Relaxed structures: I4/mcm CuAl2(110) on C2/c Y2SiO5(11-1)

4 cells of CuAl2(110) on 1 of Y2SiO5(11-1), with [1-13] along [1-10]; the film is strained by −1.9% and −4.8% in the plane and +2.6% along its normal. The learned potential PET-MAD placed the film on the substrate, for up to three pairs of terminations. DFT then relaxed up to 6 Å on each side of the interface, with the rest of the substrate held and the rest of the film rigid, and the same atoms of each slab alone.

The interface (48 Al, 24 Cu, 80 O, 16 Si and 32 Y atoms), relaxed in r2SCAN+rVV10:
200
Lattice="7.9476 0 0 -0.1044 9.5448 0 0 0 48" pbc="T T F"
O 3.548 8.671 6.534
O 0.922 3.661 6.706
Y 4.084 6.621 6.853
O 2.619 1.518 7.309
O 5.452 4.922 7.326
Y 1.409 8.827 7.397
O 0.156 1.09 7.632
Si 1.235 2.329 7.554
O 2.191 6.558 7.737
Y 4.394 0.55 8.111
Y 0.463 5.214 8.167
O 7.532 7.509 8.168
O 5.329 2.5 8.677
Si 5.303 4.134 8.73
O 4.872 7.447 8.682
O 1.173 2.959 9.098
Si 6.354 7.928 9.219
O 2.545 8.983 9.231
O 6.093 9.52 9.442
O 6.704 4.426 9.586
O 3.997 4.655 9.573
Y 7.222 1.972 9.993
Y 3.17 6.748 10.09
O 1.357 5.557 10.252
Si 2.288 0.057 10.716
O 6.557 7.28 10.695
Y 2.388 3.555 10.834
O 0.717 0.311 10.883
O 3.171 1.407 10.882
Y 7.481 5.396 11.501
O 2.825 8.429 11.642
O 0.404 3.325 11.766
O 6.283 1.477 12.001
O 3.729 5.921 12.165
Y 7.011 8.903 12.244
O 3.505 3.375 12.848
Y 4.277 1.236 12.878
O 5.938 4.474 12.852
O 0.182 7.056 12.959
Si 4.364 4.738 13.091
O 5.174 8.804 13.455
Y 7.342 2.803 13.647
Y 3.345 7.6 13.703
O 2.602 0.195 14.01
O 7.853 0.328 14.171
O 0.321 4.816 14.359
Si 0.208 6.441 14.467
O 4.047 5.287 14.608
O 5.449 1.877 14.726
Si 1.341 0.723 14.867
O 1.228 2.347 14.974
O 1.644 6.836 15.162
O 6.895 6.968 15.324
Y 6.048 9.109 15.631
Y 2.155 4.36 15.687
O 4.218 7.904 15.879
Si 5.132 2.426 16.243
O 1.367 0.107 16.375
O 3.558 2.689 16.481
O 5.992 3.788 16.485
Y 5.219 5.928 16.456
Y 2.381 7.805 17.09
O 5.768 1.242 17.169
O 3.214 5.686 17.333
O 1.163 3.862 17.592
Y 1.995 1.744 17.835
O 6.556 8.306 17.756
O 6.333 5.761 18.439
O 0.818 6.859 18.444
Y 7.105 3.621 18.469
O 3.01 9.441 18.55
Si 7.192 7.123 18.682
O 0.159 1.645 19.046
Y 2.222 5.189 19.238
Y 6.276 0.44 19.294
O 5.43 2.58 19.601
O 2.732 2.713 19.762
O 3.148 7.202 19.95
Si 3.036 8.826 20.058
O 6.875 7.672 20.199
O 0.329 4.262 20.317
Si 4.168 3.108 20.458
O 4.056 4.732 20.565
O 4.472 9.221 20.753
O 1.775 9.353 20.915
Y 1.032 1.949 21.222
Y 4.982 6.745 21.278
O 7.15 0.744 21.47
Si 0.012 4.811 21.834
O 4.194 2.493 21.966
Y 0.099 8.313 22.047
O 6.386 5.075 22.072
O 0.871 6.173 22.076
Y 5.313 0.645 22.681
O 0.648 3.628 22.76
O 6.041 8.072 22.924
O 3.948 6.237 23.165
O 1.551 1.125 23.265
Y 4.817 4.144 23.412
O 3.646 9.182 24.002
Y 1.974 6.021 24.112
O 1.167 8.187 24.126
O 5.793 2.245 24.204
Si 2.097 9.532 24.229
O 3.01 4.035 24.697
Y 5.118 7.507 24.844
Y 1.194 2.798 24.872
O 5.601 5.192 25.237
O 0.367 4.902 25.334
O 5.901 9.541 25.625
O 1.913 0.704 25.675
Si 5.917 1.627 25.702
O 3.266 6.573 25.919
Si 6.987 5.454 26.112
O 7.42 1.988 26.249
O 7.041 7.089 26.163
O 4.708 2.159 26.649
Y -0.013 9.095 26.689
Y 3.826 4.308 26.796
O 2.105 3.01 27.124
Si 2.958 7.16 27.426
O 1.941 8.375 27.382
O 6.704 4.649 27.476
Y 3.001 0.97 27.676
O 4.402 7.71 27.939
Y 0.141 3.089 28.139
O 2.382 5.818 28.159
O 0.814 0.912 28.33
Al 5 7.942 29.626
Al 1.455 5.738 29.763
Al 1.068 0.783 30.099
Al 5.185 3.253 30.104
Cu 5.203 0.82 30.454
Cu 7.144 6.831 30.463
Cu 5.157 5.662 30.672
Cu 3.107 9.234 30.681
Cu 7.142 2.091 30.842
Cu 1.21 3.295 30.768
Cu 3.215 4.405 30.791
Cu 1.157 7.977 30.774
Al 7.204 4.543 31.446
Al 6.982 9.125 31.445
Al 3.185 2.004 31.475
Al 3.203 6.856 31.545
Al 0.529 6.802 32.848
Al 5.793 6.858 32.803
Al 4.461 9.197 32.811
Al 0.584 2.048 32.897
Al 5.779 2.068 32.851
Al 4.581 4.425 32.866
Al 1.835 4.488 32.891
Al 1.75 9.243 32.867
Al 3.202 2.057 34.189
Al 7.149 4.459 34.176
Al 3.153 6.835 34.22
Al 7.106 9.228 34.172
Cu 5.206 0.861 35.03
Cu 7.171 2.072 35.045
Cu 3.187 4.447 35.027
Cu 7.125 6.846 35.011
Cu 3.126 9.217 35.032
Cu 1.202 3.26 35.069
Cu 5.156 5.652 35.069
Cu 1.148 8.032 35.074
Al 1.231 0.873 35.888
Al 5.179 3.259 35.888
Al 1.179 5.646 35.888
Al 5.126 8.032 35.888
Al 6.573 0.838 37.207
Al 3.831 0.911 37.206
Al 2.573 3.224 37.207
Al 7.779 3.297 37.206
Al 6.521 5.611 37.207
Al 3.779 5.683 37.206
Al 2.521 7.997 37.207
Al 7.727 8.07 37.206
Al 1.226 0.873 38.592
Al 5.173 3.259 38.592
Al 1.173 5.646 38.592
Al 5.121 8.032 38.592
Cu 5.201 0.874 39.339
Cu 1.201 3.26 39.339
Cu 5.149 5.646 39.339
Cu 1.149 8.033 39.339
Cu 7.175 2.067 39.356
Cu 3.175 4.453 39.356
Cu 7.122 6.839 39.356
Cu 3.123 9.225 39.356
Al 3.2 2.065 40.356
Al 7.147 4.452 40.356
Al 3.148 6.838 40.356
Al 7.095 9.224 40.356
Al 0.576 2.055 41.544
Al 5.826 2.075 41.544
Al 4.524 4.441 41.544
Al 1.826 4.461 41.544
Al 0.524 6.828 41.544
Al 5.773 6.847 41.544
Al 1.774 9.233 41.544
Al 4.471 9.214 41.544

The strained slab of I4/mcm CuAl2(110) alone (48 Al and 24 Cu atoms), relaxed in r2SCAN+rVV10:
72
Lattice="7.9476 0 0 -0.1044 9.5448 0 0 0 25.6" pbc="T T F"
Al 1.23 0.885 7.021
Al 5.178 3.272 7.022
Al 1.177 5.658 7.021
Al 5.125 8.044 7.022
Cu 5.204 0.885 7.62
Cu 1.204 3.272 7.62
Cu 5.151 5.658 7.621
Cu 1.151 8.044 7.62
Cu 7.177 2.078 7.657
Cu 3.177 4.465 7.657
Cu 7.125 6.851 7.657
Cu 3.125 9.237 7.657
Al 3.204 2.078 8.452
Al 7.152 4.465 8.453
Al 3.151 6.851 8.452
Al 7.099 9.237 8.452
Al 0.591 2.052 9.793
Al 5.816 2.105 9.793
Al 4.539 4.439 9.793
Al 1.817 4.491 9.792
Al 0.539 6.825 9.793
Al 5.764 6.877 9.793
Al 4.487 9.211 9.793
Al 1.764 9.263 9.792
Al 3.204 2.078 11.147
Al 7.152 4.465 11.147
Al 3.152 6.851 11.147
Al 7.099 9.237 11.147
Cu 5.204 0.885 11.995
Cu 7.178 2.078 11.964
Cu 1.204 3.272 11.995
Cu 3.178 4.465 11.964
Cu 5.151 5.658 11.995
Cu 7.126 6.851 11.964
Cu 1.152 8.044 11.995
Cu 3.126 9.237 11.964
Al 1.23 0.885 12.824
Al 5.178 3.271 12.824
Al 1.178 5.658 12.824
Al 5.126 8.044 12.824
Al 3.831 0.923 14.142
Al 6.573 0.85 14.144
Al 2.573 3.237 14.144
Al 7.778 3.309 14.142
Al 6.521 5.623 14.144
Al 3.778 5.695 14.142
Al 2.521 8.009 14.144
Al 7.726 8.082 14.142
Al 1.225 0.885 15.528
Al 5.173 3.271 15.528
Al 1.173 5.658 15.528
Al 5.121 8.044 15.528
Cu 5.201 0.886 16.275
Cu 7.174 2.079 16.292
Cu 1.201 3.272 16.275
Cu 3.174 4.465 16.292
Cu 5.149 5.659 16.275
Cu 7.122 6.851 16.292
Cu 1.149 8.045 16.275
Cu 3.122 9.237 16.292
Al 3.199 2.077 17.292
Al 7.147 4.464 17.292
Al 3.147 6.85 17.292
Al 7.095 9.236 17.292
Al 0.575 2.067 18.48
Al 5.825 2.087 18.48
Al 1.825 4.473 18.48
Al 4.523 4.454 18.48
Al 0.523 6.84 18.48
Al 5.773 6.859 18.48
Al 1.773 9.245 18.48
Al 4.471 9.226 18.48

The interface (48 Al, 24 Cu, 80 O, 16 Si and 32 Y atoms), relaxed in r2SCAN+rVV10:
200
Lattice="7.9476 0 0 -0.1044 9.5448 0 0 0 48" pbc="T T F"
O 3.548 8.671 6.6
O 0.922 3.661 6.772
Y 4.084 6.621 6.919
O 2.619 1.518 7.375
O 5.452 4.922 7.392
Y 1.409 8.827 7.463
Si 1.235 2.329 7.62
O 0.156 1.09 7.699
O 2.191 6.558 7.803
Y 4.394 0.55 8.177
Y 0.463 5.214 8.233
O 7.532 7.509 8.234
O 5.329 2.5 8.743
O 4.872 7.447 8.748
Si 5.303 4.134 8.796
O 1.173 2.959 9.164
Si 6.354 7.928 9.285
O 2.545 8.983 9.297
O 6.093 9.52 9.508
O 3.997 4.655 9.639
O 6.704 4.426 9.652
Y 7.222 1.972 10.06
Y 3.17 6.748 10.156
O 1.357 5.557 10.318
Si 2.288 0.057 10.782
O 6.557 7.28 10.761
O 0.717 0.311 10.949
O 3.171 1.407 10.948
Y 2.388 3.555 10.9
Y 7.481 5.396 11.567
O 2.825 8.429 11.708
O 0.404 3.325 11.832
O 6.283 1.477 12.067
O 3.729 5.921 12.231
Y 7.011 8.903 12.31
Y 4.277 1.236 12.944
O 3.505 3.375 12.915
O 5.938 4.474 12.919
O 0.182 7.056 13.025
Si 4.364 4.738 13.157
O 5.174 8.804 13.521
Y 7.342 2.803 13.713
Y 3.345 7.6 13.769
O 2.602 0.195 14.076
O 7.853 0.328 14.237
O 0.321 4.816 14.425
Si 0.208 6.441 14.533
O 4.047 5.287 14.674
O 5.449 1.877 14.792
Si 1.341 0.723 14.933
O 1.228 2.347 15.04
O 1.644 6.836 15.229
O 6.895 6.968 15.39
Y 6.048 9.109 15.697
Y 2.155 4.36 15.753
O 4.218 7.904 15.945
Si 5.132 2.426 16.309
O 1.367 0.107 16.441
O 3.558 2.689 16.547
Y 5.219 5.928 16.522
O 5.992 3.788 16.551
O 5.768 1.242 17.235
Y 2.381 7.805 17.156
O 3.214 5.686 17.399
O 1.163 3.862 17.658
O 6.556 8.306 17.822
Y 1.995 1.744 17.901
Y 7.105 3.621 18.535
O 6.333 5.761 18.506
O 0.818 6.859 18.51
O 3.01 9.441 18.616
Si 7.192 7.123 18.748
O 0.159 1.645 19.112
Y 2.222 5.189 19.304
Y 6.276 0.44 19.36
O 5.43 2.58 19.667
O 2.732 2.713 19.828
O 3.148 7.202 20.017
Si 3.036 8.826 20.124
O 6.875 7.672 20.265
O 0.329 4.262 20.383
Si 4.168 3.108 20.524
O 4.056 4.732 20.631
O 4.472 9.221 20.82
O 1.775 9.353 20.981
Y 1.032 1.949 21.288
Y 4.982 6.745 21.344
O 7.15 0.744 21.536
Si 0.012 4.811 21.9
O 4.194 2.493 22.032
O 6.386 5.075 22.138
O 0.871 6.173 22.142
Y 0.099 8.313 22.113
Y 5.313 0.645 22.747
O 0.648 3.628 22.826
O 6.041 8.072 22.99
O 3.983 6.223 23.256
O 1.512 1.119 23.426
Y 4.85 4.122 23.514
Y 1.964 5.996 24.149
O 1.234 8.114 24.06
O 3.641 9.247 24.084
O 5.942 2.232 24.242
Si 2.065 9.48 24.341
O 2.995 4.035 24.712
Y 1.155 2.794 24.945
Y 5.033 7.546 24.863
O 0.333 4.962 25.362
O 5.598 5.013 25.459
O 5.935 0.038 25.777
Si 5.98 1.667 25.768
O 1.876 0.434 25.87
O 3.262 6.626 26.039
O 6.758 7.134 26.147
Si 7 5.53 26.19
O 7.448 2.014 26.407
O 4.765 2.271 26.645
Y 3.819 4.315 26.834
O 2.115 2.966 27.02
Y 7.734 9.055 27.023
O 1.048 7.418 27.295
Si 2.561 7.049 27.462
Y 3.202 0.997 27.634
O 7.008 4.909 27.702
O 3.381 8.255 28.215
Y 0.359 2.968 28.293
O 2.727 5.681 28.35
O 1.137 0.793 28.498
Al 7.046 5.427 29.52
Al 1.803 5.366 29.971
Al 5.954 7.721 30.144
Al 3.146 8.154 30.084
Al 1.688 0.707 30.236
Al 6.797 0.697 30.184
Al 5.682 3.088 30.158
Al 3.042 3.062 30.278
Al 0.484 7.841 31.216
Al 4.45 5.425 31.268
Al 4.362 0.721 31.358
Al 0.449 3.09 31.438
Cu 2.427 6.624 32.087
Cu 4.392 7.831 32.192
Cu 0.454 0.665 32.298
Cu 6.408 4.272 32.3
Cu 0.428 5.482 32.289
Cu 2.439 1.878 32.433
Cu 4.426 3.072 32.357
Cu 6.347 9.016 32.356
Al 6.378 6.639 33.032
Al 6.421 1.875 33.101
Al 2.423 4.305 33.06
Al 2.371 8.982 33.067
Al 3.759 6.622 34.407
Al 1.067 6.674 34.431
Al 3.84 1.823 34.5
Al 1.067 1.915 34.488
Al 7.775 4.242 34.453
Al 5.014 4.32 34.469
Al 4.97 9.05 34.462
Al 7.734 8.979 34.476
Al 6.429 1.869 35.791
Al 2.43 4.255 35.791
Al 6.377 6.641 35.791
Al 2.377 9.027 35.791
Cu 0.482 0.677 36.63
Cu 2.456 1.87 36.613
Cu 4.43 3.063 36.63
Cu 6.403 4.256 36.613
Cu 0.43 5.449 36.63
Cu 2.404 6.642 36.613
Cu 4.378 7.835 36.63
Cu 6.351 9.028 36.613
Al 4.455 0.677 37.438
Al 0.456 3.063 37.438
Al 4.403 5.449 37.438
Al 0.403 7.835 37.438
Al 1.848 0.651 38.774
Al 7.063 0.698 38.775
Al 5.796 3.037 38.774
Al 3.063 3.084 38.775
Al 1.796 5.423 38.774
Al 7.011 5.47 38.775
Al 5.744 7.809 38.774
Al 3.011 7.856 38.775
Al 4.453 0.67 40.134
Al 0.454 3.057 40.134
Al 4.401 5.443 40.134
Al 0.401 7.829 40.134
Cu 0.481 0.671 40.898
Cu 2.455 1.865 40.95
Cu 4.429 3.057 40.898
Cu 6.402 4.251 40.95
Cu 0.429 5.443 40.898
Cu 2.402 6.637 40.95
Cu 4.377 7.83 40.898
Cu 6.35 9.023 40.95
Al 6.429 1.866 41.49
Al 2.429 4.252 41.49
Al 6.377 6.638 41.49
Al 2.377 9.024 41.49

The strained slab of I4/mcm CuAl2(110) alone (48 Al and 24 Cu atoms), relaxed in r2SCAN+rVV10:
72
Lattice="7.9476 0 0 -0.1044 9.5448 0 0 0 25.6" pbc="T T F"
Al 1.846 0.682 7.127
Al 7.095 0.743 7.127
Al 3.095 3.129 7.127
Al 5.793 3.068 7.127
Al 1.794 5.454 7.127
Al 7.042 5.515 7.127
Al 5.741 7.841 7.127
Al 3.043 7.902 7.127
Al 4.47 0.713 8.257
Al 0.47 3.099 8.257
Al 4.418 5.485 8.257
Al 0.418 7.871 8.257
Cu 0.497 0.713 9.31
Cu 2.471 1.905 9.329
Cu 4.444 3.099 9.31
Cu 6.418 4.292 9.329
Cu 0.444 5.485 9.309
Cu 2.418 6.678 9.329
Cu 4.392 7.871 9.309
Cu 6.366 9.064 9.329
Al 6.444 1.906 10.015
Al 2.444 4.292 10.015
Al 6.392 6.678 10.015
Al 2.392 9.064 10.015
Al 1.096 1.944 11.463
Al 3.846 1.868 11.463
Al 5.043 4.33 11.463
Al 7.794 4.254 11.463
Al 3.794 6.641 11.463
Al 1.043 6.716 11.463
Al 7.742 9.027 11.463
Al 4.991 9.102 11.463
Al 6.445 1.905 12.779
Al 2.445 4.292 12.779
Al 6.393 6.678 12.779
Al 2.393 9.064 12.779
Cu 0.498 0.714 13.618
Cu 2.471 1.907 13.601
Cu 4.446 3.1 13.618
Cu 6.419 4.293 13.601
Cu 0.446 5.486 13.618
Cu 2.419 6.679 13.601
Cu 4.393 7.872 13.618
Cu 6.367 9.065 13.601
Al 4.471 0.714 14.426
Al 0.471 3.1 14.426
Al 4.419 5.486 14.426
Al 0.419 7.872 14.426
Al 1.864 0.688 15.762
Al 7.079 0.735 15.763
Al 3.079 3.121 15.763
Al 5.812 3.074 15.762
Al 1.812 5.46 15.762
Al 7.027 5.507 15.763
Al 5.76 7.846 15.762
Al 3.027 7.893 15.763
Al 4.469 0.707 17.122
Al 0.469 3.093 17.122
Al 4.417 5.48 17.122
Al 0.417 7.866 17.122
Cu 0.497 0.708 17.886
Cu 2.47 1.901 17.938
Cu 4.444 3.094 17.886
Cu 6.418 4.288 17.938
Cu 0.445 5.48 17.886
Cu 2.418 6.674 17.938
Cu 4.392 7.867 17.886
Cu 6.366 9.06 17.938
Al 6.445 1.903 18.478
Al 2.445 4.289 18.478
Al 6.392 6.675 18.478
Al 2.393 9.061 18.478
